Relaxed crystal structures

V4Pd (I4/m), relaxed in r2SCAN+rVV10:
{"group": "I4/m", "cell": {"a": 6.607, "c": 3.066}, "sites": [["Pd", "2a", 0, 0, 0], ["V", "8h", 0.1888, 0.3954, 0]]}

Cr4Pd (I4/m), relaxed in r2SCAN+rVV10:
{"group": "I4/m", "cell": {"a": 6.708, "c": 3.064}, "sites": [["Pd", "2a", 0, 0, 0], ["Cr", "8h", 0.1905, 0.3916, 0]]}

Cr4Pd (I4/m), relaxed in optB86b-vdW:
{"group": "I4/m", "cell": {"a": 6.539, "c": 2.934}, "sites": [["Pd", "2a", 0, 0, 0], ["Cr", "8h", 0.1816, 0.387, 0]]}

Cr4Pd (I4/mmm), relaxed in r2SCAN+rVV10:
{"group": "I4/mmm", "cell": {"a": 3.002, "c": 15.187}, "sites": [["Pd", "2a", 0, 0, 0], ["Cr", "4e", 0, 0, 0.3913], ["Cr", "4e", 0, 0, 0.2004]]}

Co4Pd (I4/m), relaxed in r2SCAN+rVV10:
{"group": "I4/m", "cell": {"a": 5.66, "c": 3.621}, "sites": [["Pd", "2a", 0, 0, 0], ["Co", "8h", 0.1933, 0.408, 0]]}

Co4Pd (R-3m), relaxed in r2SCAN+rVV10:
{"group": "R-3m", "cell": {"a": 2.554, "c": 30.875}, "sites": [["Pd", "3a", 0, 0, 0], ["Co", "6c", 0, 0, 0.4045], ["Co", "6c", 0, 0, 0.1992]]}

Ni4Pd (I4/m), relaxed in r2SCAN+rVV10:
{"group": "I4/m", "cell": {"a": 5.648, "c": 3.565}, "sites": [["Pd", "2a", 0, 0, 0], ["Ni", "8h", 0.1937, 0.4056, 0]]}

Ni4Pd (Immm), relaxed in r2SCAN+rVV10:
{"group": "Immm", "cell": {"a": 2.559, "b": 3.476, "c": 12.799}, "sites": [["Pd", "2a", 0, 0, 0], ["Ni", "4i", 0, 0, 0.3905], ["Ni", "4i", 0, 0, 0.2026]]}

Co4Pd (C2/c), relaxed in r2SCAN+rVV10:
{"group": "C2/c", "cell": {"a": 8.656, "b": 4.413, "c": 6.505, "beta": 111.88}, "sites": [["Pd", "4e", 0, 0.3418, 0.25], ["Co", "8f", 0.2021, 0.3256, 0.6543], ["Co", "8f", 0.3933, 0.3436, 0.0463]]}

Ni4Pd (R-3m), relaxed in r2SCAN+rVV10:
{"group": "R-3m", "cell": {"a": 2.551, "c": 30.513}, "sites": [["Pd", "3a", 0, 0, 0], ["Ni", "6c", 0, 0, 0.4046], ["Ni", "6c", 0, 0, 0.1987]]}

Ni4Pd (I4/mmm), relaxed in r2SCAN+rVV10:
{"group": "I4/mmm", "cell": {"a": 2.557, "c": 17.379}, "sites": [["Pd", "2a", 0, 0, 0], ["Ni", "4e", 0, 0, 0.3913], ["Ni", "4e", 0, 0, 0.2025]]}

Ni4Pd (Cm), relaxed in r2SCAN+rVV10:
{"group": "Cm", "cell": {"a": 10.712, "b": 3.58, "c": 9.071, "beta": 101.36}, "sites": [["Ni", "2a", 0, 0, 0], ["Ni", "2a", 0.0567, 0, 0.3757], ["Ni", "2a", 0.1229, 0, 0.8011], ["Ni", "2a", 0.1949, 0, 0.1888], ["Ni", "2a", 0.3303, 0, 0.0014], ["Ni", "2a", 0.3933, 0, 0.3735], ["Ni", "2a", 0.4685, 0, 0.803], ["Ni", "2a", 0.5288, 0, 0.188], ["Ni", "2a", 0.6604, 0, 0.9981], ["Ni", "2a", 0.7282, 0, 0.375], ["Ni", "2a", 0.861, 0, 0.1862], ["Ni", "2a", 0.9284, 0, 0.5826], ["Pd", "2a", 0.2668, 0, 0.5795], ["Pd", "2a", 0.5862, 0, 0.5851], ["Pd", "2a", 0.7991, 0, 0.802]]}
